Relaxed structures from a DFT study of P at the coincidence interface of Cu(111) with Ta-terminated trigonal Ta2N(0001)

They can include metastable forms and reference structures, such as a clean host or a free molecule. Learned potentials proposed many of the starting structures, and made any amorphous part.

A periodic cell (Cu90N18PTa36), relaxed in r2SCAN with the first 31 atoms held:
145
Lattice="8.849 2.1896 0 -6.3207 6.5687 0 0 0 24.4581" pbc="T T T"
N 0.414 4.614 19.546
N 3.371 5.349 19.546
N 1.256 7.543 19.546
N -0.437 1.718 19.59
N 2.528 2.434 19.555
N 5.494 3.158 19.59
N -2.545 3.871 19.59
N -4.647 6.081 19.555
N -1.689 6.802 19.555
Ta 1.271 1.219 20.847
Ta 4.208 1.929 20.847
Ta -2.966 5.6 20.847
Ta 7.206 2.64 20.903
Ta -0.844 3.46 20.903
Ta 2.095 4.14 20.853
Ta 4.999 4.837 20.903
Ta 0.005 6.324 20.853
Ta 2.941 7.042 20.853
Cu 0.53 4.938 23.033
Cu 3.032 5.288 23.033
Cu -3.376 7.295 23.031
Cu 1.479 7.28 23.033
Cu 0.284 0.52 23.115
Cu 1.645 2.766 23.072
Cu 4.096 3.133 23.115
Cu -1.868 5.094 23.115
Cu -4.493 5.151 23.072
Cu -0.961 7.4 23.072
Cu -0.794 2.678 23.284
Cu 6.504 2.988 23.284
Cu 5.651 5.271 23.284
Cu 2.956 2.183 0.722
Cu 1.733 4.366 0.686
Cu 0.377 6.528 0.686
Cu -4.642 6.582 0.721
Cu -2.125 6.56 0.721
Cu 2.928 6.621 0.686
Cu 0.461 2.142 0.812
Cu 5.407 2.174 0.811
Cu 7.938 2.178 0.764
Cu -0.808 4.33 0.764
Cu -3.358 4.442 0.811
Cu 4.229 4.438 0.763
Cu 6.736 4.379 0.887
Cu 4.196 1.446 2.833
Cu 1.695 1.456 2.833
Cu 2.945 3.648 2.802
Cu 0.43 3.654 2.822
Cu -0.852 5.835 2.803
Cu 1.678 5.837 2.778
Cu 4.194 5.849 2.82
Cu -3.384 5.854 2.833
Cu 0.411 8.011 2.821
Cu 2.941 8.031 2.802
Cu -0.838 1.452 2.857
Cu 5.457 3.641 2.856
Cu -2.115 3.663 2.856
Cu 0.412 0.721 4.889
Cu -0.851 2.921 4.894
Cu 1.672 2.924 4.888
Cu 4.199 2.919 4.89
Cu 6.735 2.912 4.893
Cu -4.65 5.098 4.886
Cu -2.112 5.108 4.89
Cu 0.414 5.113 4.893
Cu 2.932 5.104 4.892
Cu 5.464 5.104 4.893
Cu -3.381 7.295 4.889
Cu -0.844 7.295 4.887
Cu 1.681 7.29 4.891
Cu 0.402 2.186 6.948
Cu 2.944 2.202 6.927
Cu 5.471 2.192 6.948
Cu -3.379 4.367 6.947
Cu -4.664 6.56 6.926
Cu -2.106 6.55 6.927
Cu 7.972 2.185 6.964
Cu -0.844 4.354 6.965
Cu 1.675 4.378 6.99
Cu 4.213 4.394 6.964
Cu 6.73 4.374 6.952
Cu 0.412 6.561 6.99
Cu 2.935 6.563 6.989
Cu 4.24 1.437 8.939
Cu 1.669 1.496 8.939
Cu -3.418 5.81 8.94
Cu -0.868 1.483 9.031
Cu -2.138 3.62 9.032
Cu 5.497 3.641 9.032
Cu 3.032 3.715 9.027
Cu -0.842 5.718 9.029
Cu 2.829 8.071 9.026
Cu 0.462 3.603 9.096
Cu 1.674 5.834 9.098
Cu 4.211 5.901 9.094
Cu 0.347 7.998 9.095
P 2.938 0.731 10.666
Cu 0.516 1.181 11.145
Cu 4.536 2.602 11.144
Cu -2.562 4.976 11.144
Cu 6.928 2.931 11.173
Cu 2.122 3 11.153
Cu -0.964 3.086 11.173
Cu 5.376 4.93 11.172
Cu 0.505 4.956 11.208
Cu 3.024 5.272 11.208
Cu -4.938 5.463 11.15
Cu -1.013 6.871 11.153
Cu 1.493 7.294 11.207
Ta 2.939 0.73 13.116
Ta 5.928 1.477 13.369
Ta 0.796 2.947 13.367
Ta 3.753 3.687 13.36
Ta 6.731 4.379 13.39
Ta -1.229 5.115 13.36
Ta 1.674 5.84 13.407
Ta 4.619 6.526 13.366
Ta 2.499 8.715 13.362
N 2.521 2.397 14.606
N -2.53 3.908 14.649
N -4.617 6.103 14.607
N -1.727 6.828 14.608
N -0.423 1.689 14.65
N 5.45 3.164 14.65
N 0.419 4.627 14.693
N 3.355 5.359 14.692
N 1.254 7.534 14.693
Ta 1.261 1.216 15.91
Ta 4.197 1.945 15.911
Ta 7.151 2.68 15.934
Ta -0.854 3.407 15.934
Ta 2.1 4.134 15.938
Ta 5.051 4.869 15.934
Ta -2.959 5.609 15.909
Ta -0.013 6.329 15.939
Ta 2.944 7.061 15.94
Ta 5.892 1.462 18.287
Ta 8.843 2.191 18.288
Ta 0.833 2.91 18.285
Ta 3.792 3.641 18.288
Ta 6.736 4.374 18.309
Ta -1.275 5.099 18.288
Ta 1.679 5.834 18.281
Ta 4.635 6.561 18.286
Ta -3.376 7.292 18.282

A periodic cell (Cu90N18PTa36), relaxed in r2SCAN with the first 31 atoms held:
145
Lattice="8.849 2.1896 0 -6.3207 6.5687 0 0 0 24.4581" pbc="T T T"
N 0.414 4.614 19.546
N 3.371 5.349 19.546
N 1.256 7.543 19.546
N -0.437 1.718 19.59
N 2.528 2.434 19.555
N 5.494 3.158 19.59
N -2.545 3.871 19.59
N -4.647 6.081 19.555
N -1.689 6.802 19.555
Ta 1.271 1.219 20.847
Ta 4.208 1.929 20.847
Ta -2.966 5.6 20.847
Ta 7.206 2.64 20.903
Ta -0.844 3.46 20.903
Ta 2.095 4.14 20.853
Ta 4.999 4.837 20.903
Ta 0.005 6.324 20.853
Ta 2.941 7.042 20.853
Cu 0.53 4.938 23.033
Cu 3.032 5.288 23.033
Cu -3.376 7.295 23.031
Cu 1.479 7.28 23.033
Cu 0.284 0.52 23.115
Cu 1.645 2.766 23.072
Cu 4.096 3.133 23.115
Cu -1.868 5.094 23.115
Cu -4.493 5.151 23.072
Cu -0.961 7.4 23.072
Cu -0.794 2.678 23.284
Cu 6.504 2.988 23.284
Cu 5.651 5.271 23.284
Cu 2.945 2.175 0.719
Cu 1.722 4.355 0.683
Cu -2.135 6.549 0.717
Cu 0.366 6.516 0.679
Cu -4.653 6.572 0.716
Cu 2.915 6.611 0.682
Cu 0.451 2.13 0.808
Cu 5.395 2.163 0.803
Cu 7.927 2.167 0.758
Cu -0.821 4.318 0.763
Cu -3.371 4.432 0.809
Cu 4.217 4.428 0.759
Cu 6.724 4.368 0.881
Cu -0.857 1.433 2.843
Cu 1.674 1.44 2.827
Cu 4.176 1.428 2.823
Cu 0.409 3.636 2.815
Cu 2.925 3.631 2.8
Cu 5.436 3.619 2.843
Cu -3.406 5.839 2.823
Cu -0.871 5.815 2.798
Cu 1.657 5.817 2.774
Cu 4.169 5.828 2.814
Cu 0.391 7.99 2.809
Cu 2.922 8.011 2.795
Cu -2.142 3.643 2.851
Cu 0.381 0.697 4.873
Cu -0.886 2.898 4.875
Cu 1.645 2.904 4.879
Cu 4.172 2.896 4.883
Cu 6.713 2.886 4.872
Cu -4.678 5.068 4.867
Cu -2.146 5.082 4.87
Cu 0.389 5.086 4.895
Cu 2.903 5.077 4.899
Cu 5.423 5.064 4.887
Cu -3.408 7.274 4.879
Cu -0.87 7.269 4.873
Cu 1.651 7.261 4.881
Cu 0.356 2.164 6.906
Cu 2.916 2.176 6.917
Cu 5.458 2.168 6.911
Cu -3.421 4.309 6.914
Cu -0.893 4.331 6.941
Cu 6.691 4.34 6.933
Cu -4.699 6.511 6.886
Cu -2.141 6.51 6.9
Cu 7.941 2.152 6.955
Cu 1.644 4.343 7.007
Cu 4.147 4.344 7.009
Cu 0.373 6.532 6.992
Cu 2.896 6.536 6.984
Cu 1.621 1.421 8.833
Cu 4.24 1.382 8.86
Cu -3.461 5.759 8.878
Cu -0.902 1.457 9.011
Cu -2.188 3.582 9.016
Cu 0.371 3.577 9.03
Cu 5.454 3.606 9.01
Cu -0.91 5.695 9.035
Cu 2.822 8.058 9.026
Cu 1.638 5.812 9.092
Cu 4.166 5.846 9.076
Cu 0.326 7.978 9.095
Cu 2.922 3.589 9.161
Cu -3.387 7.27 10.707
Cu 0.548 1.232 11.092
Cu 4.584 2.557 11.117
Cu -2.574 4.979 11.106
Cu -4.965 5.435 11.14
Cu 6.96 2.918 11.172
Cu -1.034 3.079 11.163
Cu 0.521 4.893 11.189
Cu 5.363 4.916 11.172
Cu 3.004 5.248 11.201
Cu -0.978 6.836 11.159
Cu 1.478 7.259 11.213
P 2.305 2.879 11.337
Ta -3.367 7.291 13.231
Ta 0.839 2.959 13.32
Ta -1.229 5.11 13.338
Ta 4.632 6.536 13.345
Ta 2.519 8.743 13.345
Ta 5.919 1.49 13.365
Ta -2.11 2.196 13.392
Ta 3.751 3.681 13.364
Ta 1.677 5.849 13.418
N -0.407 1.708 14.645
N 2.522 2.415 14.65
N -2.523 3.915 14.65
N -4.624 6.098 14.624
N -1.703 6.825 14.628
N 5.455 3.171 14.659
N 0.414 4.624 14.691
N 3.367 5.368 14.693
N 1.263 7.551 14.674
Ta 1.26 1.221 15.924
Ta 4.211 1.95 15.932
Ta 7.158 2.681 15.937
Ta -0.852 3.411 15.941
Ta 5.057 4.873 15.939
Ta -2.953 5.609 15.913
Ta -0.01 6.339 15.943
Ta 2.952 7.07 15.944
Ta 2.102 4.141 15.95
Ta 5.891 1.462 18.29
Ta 8.844 2.193 18.29
Ta 0.835 2.911 18.292
Ta 3.792 3.641 18.292
Ta 6.736 4.374 18.311
Ta -1.275 5.102 18.29
Ta 1.679 5.836 18.283
Ta 4.635 6.563 18.29
Ta -3.376 7.293 18.282

A periodic cell (Cu90N18PTa36), relaxed in r2SCAN with the first 31 atoms held:
145
Lattice="8.849 2.1896 0 -6.3207 6.5687 0 0 0 24.4581" pbc="T T T"
N 0.414 4.614 19.546
N 3.371 5.349 19.546
N 1.256 7.543 19.546
N -0.437 1.718 19.59
N 2.528 2.434 19.555
N 5.494 3.158 19.59
N -2.545 3.871 19.59
N -4.647 6.081 19.555
N -1.689 6.802 19.555
Ta 1.271 1.219 20.847
Ta 4.208 1.929 20.847
Ta -2.966 5.6 20.847
Ta 7.206 2.64 20.903
Ta -0.844 3.46 20.903
Ta 2.095 4.14 20.853
Ta 4.999 4.837 20.903
Ta 0.005 6.324 20.853
Ta 2.941 7.042 20.853
Cu 0.53 4.938 23.033
Cu 3.032 5.288 23.033
Cu -3.376 7.295 23.031
Cu 1.479 7.28 23.033
Cu 0.284 0.52 23.115
Cu 1.645 2.766 23.072
Cu 4.096 3.133 23.115
Cu -1.868 5.094 23.115
Cu -4.493 5.151 23.072
Cu -0.961 7.4 23.072
Cu -0.794 2.678 23.284
Cu 6.504 2.988 23.284
Cu 5.651 5.271 23.284
Cu 2.951 2.184 0.718
Cu 1.728 4.368 0.683
Cu 0.37 6.529 0.68
Cu -4.647 6.584 0.72
Cu -2.13 6.561 0.718
Cu 2.921 6.624 0.682
Cu 0.457 2.142 0.81
Cu 5.401 2.175 0.807
Cu 7.932 2.18 0.759
Cu -0.812 4.33 0.758
Cu -3.364 4.443 0.807
Cu 4.223 4.44 0.757
Cu 6.731 4.38 0.881
Cu 4.185 1.446 2.827
Cu -0.848 1.454 2.849
Cu 1.685 1.46 2.83
Cu 5.445 3.642 2.841
Cu -2.124 3.666 2.845
Cu 0.419 3.656 2.817
Cu 2.932 3.651 2.796
Cu -0.863 5.837 2.795
Cu 1.667 5.841 2.772
Cu -3.397 5.855 2.829
Cu 4.18 5.85 2.811
Cu 0.401 8.01 2.811
Cu 2.93 8.034 2.798
Cu 0.396 0.729 4.884
Cu 2.923 0.728 4.884
Cu -0.868 2.925 4.884
Cu 1.656 2.929 4.884
Cu 4.184 2.923 4.874
Cu 6.719 2.913 4.873
Cu -4.668 5.099 4.876
Cu -2.126 5.108 4.879
Cu 0.401 5.115 4.885
Cu 2.914 5.109 4.887
Cu 5.45 5.104 4.871
Cu -0.857 7.295 4.876
Cu 1.666 7.293 4.885
Cu 0.377 2.204 6.939
Cu 2.929 2.205 6.911
Cu 5.457 2.198 6.922
Cu -3.405 4.356 6.918
Cu 4.196 4.399 6.947
Cu 6.708 4.373 6.932
Cu -2.131 6.549 6.9
Cu -4.691 6.56 6.912
Cu 7.952 2.193 6.956
Cu -0.858 4.354 6.961
Cu 1.658 4.381 6.994
Cu 0.394 6.565 6.978
Cu 2.911 6.569 6.989
Cu 4.219 1.416 8.897
Cu 1.653 1.496 8.893
Cu -3.447 5.804 8.891
Cu -0.881 1.512 9.017
Cu -2.183 3.618 9.008
Cu 5.482 3.633 9.006
Cu 3.035 3.662 9.008
Cu -0.917 5.753 8.975
Cu 2.829 8.091 9.027
Cu 0.451 3.638 9.124
Cu 1.639 5.841 9.09
Cu 4.174 5.891 9.082
Cu 0.332 8.016 9.08
Cu -3.413 7.274 10.759
Cu 0.483 1.158 11.102
Cu 4.512 2.577 11.106
Cu 2.098 2.977 11.126
Cu -2.643 4.972 11.116
Cu -4.994 5.43 11.15
Cu -1.006 6.829 11.126
Cu 6.902 2.943 11.168
Cu -0.961 3.131 11.171
Cu 5.367 4.912 11.168
Cu 3.014 5.257 11.192
Cu 1.453 7.306 11.197
P 0.55 4.899 11.295
Ta -3.38 7.293 13.25
Ta 3.759 3.671 13.349
Ta -1.216 5.122 13.314
Ta 2.507 8.716 13.347
Ta 5.913 1.475 13.362
Ta -2.101 2.2 13.39
Ta 0.815 2.926 13.356
Ta 1.671 5.833 13.398
Ta 4.626 6.532 13.356
N 2.521 2.415 14.635
N 5.458 3.168 14.64
N -2.516 3.913 14.647
N -4.627 6.088 14.628
N -1.705 6.814 14.631
N -0.42 1.693 14.656
N 0.41 4.62 14.694
N 3.359 5.354 14.685
N 1.254 7.539 14.687
Ta 1.26 1.217 15.917
Ta 4.205 1.948 15.918
Ta 7.155 2.682 15.94
Ta 2.106 4.131 15.948
Ta 5.052 4.865 15.937
Ta -2.954 5.602 15.915
Ta -0.013 6.332 15.948
Ta 2.952 7.064 15.945
Ta -0.855 3.407 15.95
Ta 5.891 1.461 18.288
Ta 8.844 2.192 18.291
Ta 0.834 2.91 18.29
Ta 3.791 3.641 18.291
Ta 6.736 4.374 18.312
Ta -1.276 5.101 18.293
Ta 1.679 5.834 18.286
Ta 4.635 6.562 18.287
Ta -3.376 7.293 18.279

A periodic cell (Cu90N18PTa36), relaxed in r2SCAN with the first 31 atoms held:
145
Lattice="8.849 2.1896 0 -6.3207 6.5687 0 0 0 24.4581" pbc="T T T"
N 0.414 4.614 19.546
N 3.371 5.349 19.546
N 1.256 7.543 19.546
N -0.437 1.718 19.59
N 2.528 2.434 19.555
N 5.494 3.158 19.59
N -2.545 3.871 19.59
N -4.647 6.081 19.555
N -1.689 6.802 19.555
Ta 1.271 1.219 20.847
Ta 4.208 1.929 20.847
Ta -2.966 5.6 20.847
Ta 7.206 2.64 20.903
Ta -0.844 3.46 20.903
Ta 2.095 4.14 20.853
Ta 4.999 4.837 20.903
Ta 0.005 6.324 20.853
Ta 2.941 7.042 20.853
Cu 0.53 4.938 23.033
Cu 3.032 5.288 23.033
Cu -3.376 7.295 23.031
Cu 1.479 7.28 23.033
Cu 0.284 0.52 23.115
Cu 1.645 2.766 23.072
Cu 4.096 3.133 23.115
Cu -1.868 5.094 23.115
Cu -4.493 5.151 23.072
Cu -0.961 7.4 23.072
Cu -0.794 2.678 23.284
Cu 6.504 2.988 23.284
Cu 5.651 5.271 23.284
Cu 2.945 2.179 0.716
Cu 1.724 4.364 0.682
Cu 0.365 6.525 0.677
Cu -4.651 6.58 0.721
Cu -2.135 6.557 0.717
Cu 2.918 6.621 0.679
Cu 0.452 2.137 0.811
Cu 5.395 2.172 0.803
Cu 7.927 2.176 0.758
Cu -0.818 4.327 0.758
Cu -3.369 4.439 0.807
Cu 4.218 4.437 0.757
Cu 6.728 4.375 0.88
Cu -0.855 1.447 2.849
Cu 4.177 1.44 2.822
Cu 1.677 1.452 2.833
Cu 2.925 3.64 2.791
Cu 5.439 3.635 2.841
Cu -2.132 3.657 2.843
Cu 0.41 3.651 2.814
Cu -3.402 5.849 2.827
Cu -0.869 5.83 2.795
Cu 1.658 5.835 2.764
Cu 4.173 5.844 2.81
Cu 0.392 8.005 2.81
Cu 2.921 8.026 2.794
Cu 0.384 0.716 4.883
Cu -0.878 2.915 4.883
Cu 1.639 2.921 4.883
Cu 4.173 2.911 4.872
Cu 6.712 2.908 4.877
Cu -4.678 5.093 4.869
Cu -2.135 5.098 4.873
Cu 0.39 5.111 4.883
Cu 2.897 5.097 4.867
Cu 5.439 5.094 4.872
Cu -3.404 7.289 4.881
Cu -0.87 7.288 4.874
Cu 1.652 7.285 4.882
Cu 0.35 2.177 6.943
Cu 2.903 2.199 6.904
Cu 5.446 2.184 6.915
Cu -3.413 4.346 6.91
Cu -0.868 4.354 6.949
Cu 4.161 4.39 6.923
Cu 6.701 4.365 6.939
Cu -2.137 6.532 6.905
Cu -4.692 6.553 6.904
Cu 7.942 2.178 6.962
Cu 1.636 4.372 6.994
Cu 2.903 6.55 6.965
Cu 0.381 6.558 6.984
Cu 4.184 1.421 8.875
Cu 1.636 1.476 8.898
Cu 5.415 3.647 8.947
Cu -3.454 5.795 8.887
Cu -2.165 3.624 8.992
Cu 2.982 3.674 9.015
Cu -0.897 5.732 9.022
Cu 2.849 8.049 8.984
Cu -0.94 1.444 9.067
Cu 0.415 3.581 9.095
Cu 1.64 5.84 9.092
Cu 4.188 5.872 9.072
Cu 0.293 8.003 9.076
Cu -3.383 7.258 10.755
Cu 0.538 1.158 11.103
Cu 4.612 2.553 11.087
Cu -2.585 4.937 11.102
Cu 5.364 4.897 11.146
Cu -4.96 5.408 11.127
Cu 2.155 2.97 11.158
Cu -0.965 3.088 11.17
Cu 0.537 4.93 11.202
Cu 3.016 5.267 11.194
Cu -1.034 6.79 11.168
Cu 1.438 7.333 11.191
P 7.032 2.948 11.33
Ta 2.947 0.734 13.243
Ta 5.927 1.493 13.338
Ta 3.739 3.678 13.348
Ta -1.239 5.109 13.338
Ta 4.638 6.531 13.345
Ta 0.824 2.955 13.365
Ta 6.731 4.369 13.406
Ta 1.684 5.844 13.395
Ta 2.512 8.732 13.357
N 2.526 2.41 14.638
N -4.624 6.092 14.625
N -1.699 6.829 14.621
N -0.421 1.69 14.665
N 5.46 3.16 14.668
N -2.529 3.918 14.661
N 0.413 4.636 14.683
N 3.369 5.365 14.682
N 1.253 7.548 14.692
Ta 1.264 1.218 15.927
Ta 4.205 1.948 15.927
Ta -0.849 3.41 15.942
Ta 2.103 4.135 15.934
Ta 5.053 4.873 15.942
Ta -2.954 5.608 15.924
Ta -0.011 6.331 15.943
Ta 2.951 7.064 15.944
Ta 7.158 2.681 15.961
Ta 5.891 1.46 18.294
Ta 8.844 2.191 18.295
Ta 0.834 2.912 18.287
Ta 3.793 3.642 18.288
Ta 6.736 4.375 18.315
Ta -1.276 5.101 18.29
Ta 1.68 5.834 18.28
Ta 4.634 6.564 18.288
Ta -3.377 7.296 18.284

A periodic cell (Cu90N18PTa36), relaxed in r2SCAN with the first 31 atoms held:
145
Lattice="8.849 2.1896 0 -6.3207 6.5687 0 0 0 24.4581" pbc="T T T"
N 0.414 4.614 19.546
N 3.371 5.349 19.546
N 1.256 7.543 19.546
N -0.437 1.718 19.59
N 2.528 2.434 19.555
N 5.494 3.158 19.59
N -2.545 3.871 19.59
N -4.647 6.081 19.555
N -1.689 6.802 19.555
Ta 1.271 1.219 20.847
Ta 4.208 1.929 20.847
Ta -2.966 5.6 20.847
Ta 7.206 2.64 20.903
Ta -0.844 3.46 20.903
Ta 2.095 4.14 20.853
Ta 4.999 4.837 20.903
Ta 0.005 6.324 20.853
Ta 2.941 7.042 20.853
Cu 0.53 4.938 23.033
Cu 3.032 5.288 23.033
Cu -3.376 7.295 23.031
Cu 1.479 7.28 23.033
Cu 0.284 0.52 23.115
Cu 1.645 2.766 23.072
Cu 4.096 3.133 23.115
Cu -1.868 5.094 23.115
Cu -4.493 5.151 23.072
Cu -0.961 7.4 23.072
Cu -0.794 2.678 23.284
Cu 6.504 2.988 23.284
Cu 5.651 5.271 23.284
Cu 2.951 2.182 0.717
Cu 1.73 4.366 0.68
Cu 0.373 6.529 0.68
Cu -4.646 6.582 0.722
Cu -2.129 6.561 0.715
Cu 2.922 6.622 0.68
Cu 0.458 2.14 0.809
Cu 5.4 2.176 0.807
Cu 7.933 2.179 0.759
Cu -0.812 4.329 0.761
Cu -3.362 4.444 0.806
Cu 4.225 4.44 0.758
Cu 6.732 4.38 0.884
Cu 4.187 1.445 2.827
Cu -0.845 1.45 2.85
Cu 1.688 1.457 2.828
Cu 2.938 3.647 2.792
Cu 5.449 3.642 2.846
Cu 0.423 3.652 2.812
Cu -0.861 5.837 2.79
Cu 1.67 5.836 2.769
Cu 4.186 5.85 2.812
Cu -3.39 5.855 2.829
Cu 0.401 8.011 2.81
Cu 2.933 8.029 2.795
Cu -2.125 3.666 2.851
Cu 0.404 0.72 4.875
Cu 2.93 0.727 4.888
Cu -0.866 2.922 4.88
Cu 1.662 2.923 4.877
Cu 4.19 2.92 4.878
Cu 6.725 2.913 4.881
Cu -4.661 5.099 4.875
Cu -2.12 5.116 4.886
Cu 0.398 5.112 4.87
Cu 2.923 5.104 4.881
Cu 5.454 5.103 4.882
Cu -0.856 7.297 4.877
Cu 1.667 7.287 4.875
Cu 0.377 2.187 6.921
Cu 2.934 2.204 6.913
Cu 5.468 2.196 6.935
Cu 7.97 2.182 6.94
Cu -3.39 4.36 6.919
Cu 1.641 4.385 6.95
Cu 6.712 4.367 6.947
Cu -4.677 6.559 6.915
Cu -2.116 6.566 6.933
Cu -0.865 4.351 6.96
Cu 4.206 4.393 6.956
Cu 0.395 6.55 6.963
Cu 2.92 6.564 6.977
Cu 1.657 1.501 8.895
Cu 4.223 1.48 8.935
Cu 2.956 3.723 8.946
Cu -3.431 5.807 8.889
Cu -0.89 1.472 9.012
Cu -2.166 3.603 9.022
Cu -0.893 5.732 9.02
Cu 0.382 7.979 9.017
Cu 2.858 8.093 9.022
Cu 0.431 3.598 9.08
Cu 5.454 3.629 9.056
Cu 1.651 5.836 9.084
Cu 4.194 5.899 9.074
Cu -3.393 7.258 10.756
Cu 0.512 1.158 11.102
Cu 2.165 2.987 11.118
Cu -2.533 4.964 11.106
Cu -4.929 5.423 11.134
Cu -0.974 6.875 11.134
Cu 6.884 2.92 11.151
Cu -0.986 3.047 11.167
Cu 0.503 4.92 11.195
Cu 5.344 4.924 11.185
Cu 2.984 5.314 11.189
Cu 1.495 7.298 11.191
P 4.557 2.464 11.271
Ta 0.812 2.943 13.341
Ta 3.772 3.645 13.319
Ta -1.229 5.12 13.345
Ta 4.628 6.519 13.343
Ta -3.393 7.291 13.263
Ta 2.495 8.721 13.334
Ta 5.907 1.491 13.364
Ta -2.086 2.213 13.417
Ta 1.675 5.837 13.395
N 2.521 2.414 14.64
N -4.631 6.087 14.619
N -1.712 6.822 14.64
N -0.406 1.683 14.653
N 5.45 3.163 14.662
N -2.533 3.919 14.655
N 0.417 4.618 14.683
N 3.364 5.357 14.675
N 1.261 7.544 14.685
Ta 1.257 1.214 15.921
Ta 4.204 1.946 15.933
Ta 7.158 2.678 15.947
Ta -0.854 3.403 15.931
Ta 2.102 4.132 15.939
Ta 5.048 4.868 15.94
Ta -2.956 5.598 15.921
Ta -0.01 6.327 15.939
Ta 2.951 7.065 15.947
Ta -0.005 0.005 18.293
Ta 5.892 1.46 18.291
Ta 0.836 2.912 18.285
Ta 3.792 3.642 18.294
Ta 6.736 4.374 18.309
Ta -1.276 5.1 18.289
Ta 1.679 5.835 18.279
Ta 4.634 6.563 18.291
Ta -3.376 7.293 18.283

A periodic cell (Cu90N18PTa36), relaxed in r2SCAN with the first 31 atoms held:
145
Lattice="8.849 2.1896 0 -6.3207 6.5687 0 0 0 24.4581" pbc="T T T"
N 0.414 4.614 19.546
N 3.371 5.349 19.546
N 1.256 7.543 19.546
N -0.437 1.718 19.59
N 2.528 2.434 19.555
N 5.494 3.158 19.59
N -2.545 3.871 19.59
N -4.647 6.081 19.555
N -1.689 6.802 19.555
Ta 1.271 1.219 20.847
Ta 4.208 1.929 20.847
Ta -2.966 5.6 20.847
Ta 7.206 2.64 20.903
Ta -0.844 3.46 20.903
Ta 2.095 4.14 20.853
Ta 4.999 4.837 20.903
Ta 0.005 6.324 20.853
Ta 2.941 7.042 20.853
Cu 0.53 4.938 23.033
Cu 3.032 5.288 23.033
Cu -3.376 7.295 23.031
Cu 1.479 7.28 23.033
Cu 0.284 0.52 23.115
Cu 1.645 2.766 23.072
Cu 4.096 3.133 23.115
Cu -1.868 5.094 23.115
Cu -4.493 5.151 23.072
Cu -0.961 7.4 23.072
Cu -0.794 2.678 23.284
Cu 6.504 2.988 23.284
Cu 5.651 5.271 23.284
Cu 2.952 2.182 0.719
Cu 1.731 4.365 0.684
Cu 0.373 6.527 0.683
Cu -4.646 6.582 0.722
Cu -2.128 6.558 0.718
Cu 2.924 6.621 0.684
Cu 0.458 2.14 0.814
Cu 5.404 2.173 0.808
Cu 7.934 2.178 0.762
Cu -0.81 4.328 0.763
Cu -3.361 4.442 0.809
Cu 4.227 4.437 0.759
Cu 6.733 4.38 0.886
Cu 4.19 1.442 2.827
Cu 1.691 1.456 2.834
Cu 2.941 3.646 2.797
Cu 5.453 3.638 2.848
Cu 0.428 3.653 2.821
Cu -0.858 5.833 2.801
Cu 1.671 5.837 2.774
Cu 4.188 5.846 2.813
Cu -3.389 5.854 2.833
Cu 0.405 8.008 2.818
Cu 2.936 8.029 2.802
Cu -0.845 1.45 2.854
Cu -2.119 3.666 2.854
Cu 0.401 0.718 4.883
Cu -0.859 2.922 4.885
Cu 1.669 2.919 4.89
Cu 4.194 2.914 4.879
Cu 6.73 2.906 4.89
Cu -4.657 5.089 4.879
Cu -2.118 5.111 4.896
Cu 0.408 5.109 4.891
Cu 2.922 5.102 4.882
Cu 5.459 5.097 4.879
Cu -3.389 7.289 4.894
Cu -0.851 7.286 4.885
Cu 1.674 7.286 4.891
Cu 0.385 2.188 6.933
Cu 2.934 2.202 6.923
Cu 5.476 2.192 6.928
Cu -3.381 4.355 6.928
Cu 4.201 4.413 6.942
Cu 6.729 4.372 6.94
Cu -4.701 6.541 6.91
Cu -2.114 6.549 6.946
Cu 7.955 2.178 6.975
Cu -0.849 4.359 6.968
Cu 1.673 4.368 6.994
Cu 0.424 6.542 6.99
Cu 2.926 6.56 6.991
P 4.228 1.481 8.816
Cu 1.648 1.48 8.908
Cu -3.47 5.774 8.909
Cu -0.869 1.473 9.037
Cu -2.145 3.608 9.024
Cu 3.028 3.682 9.043
Cu 5.499 3.652 9.018
Cu 2.816 8.071 9.047
Cu 0.453 3.601 9.092
Cu -0.894 5.72 9.063
Cu 1.658 5.824 9.104
Cu 4.196 5.878 9.085
Cu 0.284 7.982 9.138
Cu 3.079 0.763 10.69
Cu 0.585 1.187 11.126
Cu 4.607 2.591 11.117
Cu -2.528 4.968 11.12
Cu -4.882 5.492 11.139
Cu 6.999 2.933 11.205
Cu 2.164 3.017 11.19
Cu -0.94 3.074 11.175
Cu 0.552 4.921 11.208
Cu 5.402 4.925 11.164
Cu 3.058 5.295 11.209
Cu -0.909 6.824 11.226
Cu 1.541 7.291 11.204
Ta 2.932 0.727 13.216
Ta 3.764 3.668 13.337
Ta 4.627 6.534 13.345
Ta 5.92 1.487 13.375
Ta -2.116 2.2 13.39
Ta 0.805 2.934 13.361
Ta -1.235 5.114 13.35
Ta 1.681 5.835 13.401
Ta 2.519 8.724 13.353
N 2.523 2.412 14.623
N -4.623 6.088 14.624
N -1.713 6.822 14.621
N -0.424 1.691 14.651
N 5.456 3.174 14.653
N -2.53 3.909 14.654
N 0.415 4.62 14.685
N 3.369 5.351 14.678
N 1.259 7.54 14.681
Ta 1.26 1.217 15.914
Ta 4.203 1.947 15.912
Ta 7.156 2.679 15.936
Ta -0.852 3.406 15.939
Ta 2.102 4.133 15.936
Ta 5.052 4.868 15.938
Ta -2.956 5.607 15.911
Ta -0.011 6.329 15.935
Ta 2.947 7.062 15.937
Ta 5.893 1.46 18.285
Ta 8.845 2.191 18.287
Ta 0.835 2.91 18.285
Ta 3.792 3.64 18.289
Ta 6.736 4.373 18.312
Ta -1.275 5.101 18.288
Ta 1.679 5.833 18.28
Ta 4.635 6.563 18.287
Ta -3.376 7.293 18.279
